Relaxed surfaces of MnCr2VTe6 (P-31m)

Miller indices refer to the conventional cell with roughly a = 6.9 Å, c = 6.1 Å. A slab's termination, or an adsorbate's site, needn't be the most stable one. Unless it was free, the lattice is the bulk crystal's, which may come from another functional.

A (2-1-12) slab (10 Cr, 5 Mn, 30 Te and 5 V atoms, net moment 60 μB), relaxed in r2SCAN:
50
Lattice="9.2291 0 0 0 11.9504 0 0 0 24.555" pbc="T T F"
Te 8.742 0 7.25
Te 8.859 3.954 7.339
Te 8.859 7.996 7.339
Te 3.318 0 7.482
Cr 1.46 2.003 7.833
Mn 1.322 5.975 7.796
Cr 1.46 9.947 7.833
Te 3.241 4.079 7.894
Te 3.241 7.872 7.894
V 6.002 0 7.966
Te 6.201 2.072 9.601
Te 6.312 5.975 9.642
Te 6.201 9.879 9.601
V 3.462 5.975 9.93
Mn 8.179 0 9.972
Cr 8.185 3.96 10.004
Cr 8.185 7.99 10.004
Te 0.868 2.052 10.417
Te 0.868 9.899 10.417
Te 0.751 5.975 10.517
Te 3.73 0 11.927
Te 3.668 3.947 11.881
Te 3.668 8.003 11.881
V 0.948 0 12.277
Cr 5.563 2.012 12.277
Mn 5.563 5.975 12.277
Cr 5.563 9.938 12.277
Te 7.396 0 12.628
Te 7.458 3.947 12.674
Te 7.458 8.003 12.674
Te 1.145 5.975 14.038
Te 1.029 2.052 14.138
Te 1.029 9.899 14.138
Mn 2.947 0 14.583
Cr 2.941 3.96 14.551
V 7.664 5.975 14.625
Cr 2.941 7.99 14.551
Te 4.814 5.975 14.913
Te 4.925 2.072 14.954
Te 4.925 9.879 14.954
V 5.124 0 16.589
Cr 0.436 2.003 16.722
Te 7.885 4.079 16.661
Te 7.885 7.872 16.661
Cr 0.436 9.947 16.722
Mn 0.575 5.975 16.759
Te 7.808 0 17.072
Te 2.267 3.954 17.216
Te 2.267 7.996 17.216
Te 2.384 0 17.305

A (2-1-11) slab (16 Cr, 8 Mn, 48 Te and 8 V atoms, net moment 96.4 μB), relaxed in r2SCAN:
80
Lattice="9.2291 0 0 -2.984 18.2154 0 0 0 26.5854" pbc="T T F"
Te 9.043 0.171 7.744
Te 2.623 3.148 8.393
Te 5.09 6.018 8.435
Te 1.16 12.175 8.397
Te 3.6 15.088 8.357
Te -1.4 8.993 8.641
Te 6.473 2.342 8.93
Cr -0.023 2.655 8.911
Mn 2.454 5.766 8.934
Te 5.03 11.393 8.853
Te -1.703 14.381 8.941
Mn 1.001 14.806 8.874
Cr 3.666 17.793 8.881
Cr 5.217 8.66 9.045
Cr -1.454 11.59 9.003
Te 0.895 17.55 8.961
Te -0.179 5.349 9.056
Te 2.484 8.423 9.053
V -1.637 16.964 9.284
V 4.532 3.99 10.234
V 3.073 13.062 10.271
Te 0.213 2.493 11.557
Mn 5.218 11.257 11.602
Te -1.214 11.585 11.622
Te 3.826 17.598 11.551
Mn 6.65 2.191 11.707
Te 2.738 5.508 11.7
Te 5.331 8.449 11.651
Te 1.256 14.619 11.675
Cr 0.004 5.217 11.794
Cr 2.603 8.25 11.793
Cr -1.484 14.301 11.785
Cr 1.113 17.378 11.791
Te 3.903 1.878 12.023
Te 6.52 4.951 12.03
Te -0.131 7.96 11.997
Te 2.442 10.962 12.042
Te 5.04 14.043 12.038
Te -1.644 17.078 11.953
V 8.647 0.477 13.272
V 7.232 9.554 13.313
Te -1.374 14.203 14.547
Te 1.224 17.284 14.544
Te 6.781 2.071 14.588
Te 0.13 5.08 14.556
Te 2.747 8.153 14.562
Te 5.31 11.169 14.633
Cr 4.047 1.781 14.793
Cr 6.646 4.814 14.792
Cr 2.553 10.869 14.794
Cr 5.15 13.945 14.8
Te 1.319 1.582 14.934
Te 3.912 4.523 14.886
Mn 0 7.84 14.878
Te 2.41 13.627 14.911
Te 6.437 7.538 15.029
Te -0.16 10.648 15.034
Te 4.88 16.661 14.963
Mn -1.552 16.99 14.983
V 0.593 15.185 16.315
V 2.118 6.041 16.351
V 5.303 11.282 17.302
Cr 1.433 1.371 17.54
Te 4.166 1.608 17.532
Te 6.829 4.683 17.529
Te 2.771 10.697 17.624
Te 5.369 13.865 17.645
Cr 5.12 16.657 17.583
Mn 4.196 4.265 17.652
Cr 6.673 7.376 17.674
Te 0.177 7.689 17.655
Cr 0 10.453 17.704
Mn 2.665 13.441 17.712
Te -1.364 16.854 17.732
Te 8.051 1.038 17.944
Te 1.56 4.014 18.151
Te 4.027 6.883 18.192
Te 0.066 13.158 18.228
Te 2.506 16.071 18.189
Te 6.836 9.86 18.841

A (0001) slab (8 Cr, 4 Mn, 24 Te and 4 V atoms, net moment 48 μB), relaxed in r2SCAN:
40
Lattice="6.8996 0 0 0 11.9504 0 0 0 26.8192" pbc="T T F"
V 0.045 0 7.635
Te 4.571 0 8.784
Te 1.206 2.067 8.779
Te 1.057 5.975 8.849
Te 1.206 9.884 8.779
Te 4.609 3.958 8.855
Te 4.609 7.993 8.855
Mn 3.414 5.975 10.205
Cr 3.509 1.995 10.394
Cr 6.857 3.995 10.369
Cr 6.857 7.955 10.369
Cr 3.509 9.955 10.394
Mn 0.049 0 10.483
Te 2.3 3.993 11.815
Te 2.3 7.957 11.815
Te 5.752 5.975 11.866
Te 2.398 0 11.963
Te 5.744 2.053 11.964
Te 5.744 9.897 11.964
V 3.436 5.975 13.345
V 0.014 0 13.474
Te 4.605 3.922 14.855
Te 1.052 5.975 14.857
Te 4.605 8.028 14.855
Te 4.598 0 14.953
Te 1.15 1.982 15.004
Te 1.15 9.968 15.004
Mn 3.401 5.975 16.336
Cr 3.492 1.98 16.45
Cr 6.84 3.98 16.426
Cr 6.84 7.97 16.426
Cr 3.492 9.971 16.45
Mn 0.036 0 16.615
Te 2.393 0 17.97
Te 5.741 2.018 17.964
Te 2.244 3.908 18.04
Te 5.779 5.975 18.035
Te 2.244 8.042 18.04
Te 5.741 9.933 17.964
V 3.405 5.975 19.185

A (10-10) slab (4 Cr, 2 Mn, 12 Te and 2 V atoms, net moment 24.2 μB), relaxed in r2SCAN:
20
Lattice="6.1296 0 0 0 6.8996 0 0 0 24.5999" pbc="T T F"
Te 4.702 2.282 7.28
Te 1.428 4.618 7.28
Cr 0 0 7.686
Mn 0 3.45 9.245
V 3.065 3.45 9.267
Te 1.709 1.068 9.378
Te 4.421 5.831 9.378
Cr 0 0 11.276
Te 4.664 2.32 11.312
Te 1.465 4.58 11.312
Te 1.465 1.13 13.287
Cr 0 3.45 13.324
Te 4.664 5.769 13.287
Te 4.421 2.381 15.221
Te 1.709 4.518 15.221
V 3.065 0 15.332
Mn 0 0 15.355
Cr 0 3.45 16.914
Te 1.428 1.168 17.32
Te 4.702 5.732 17.32
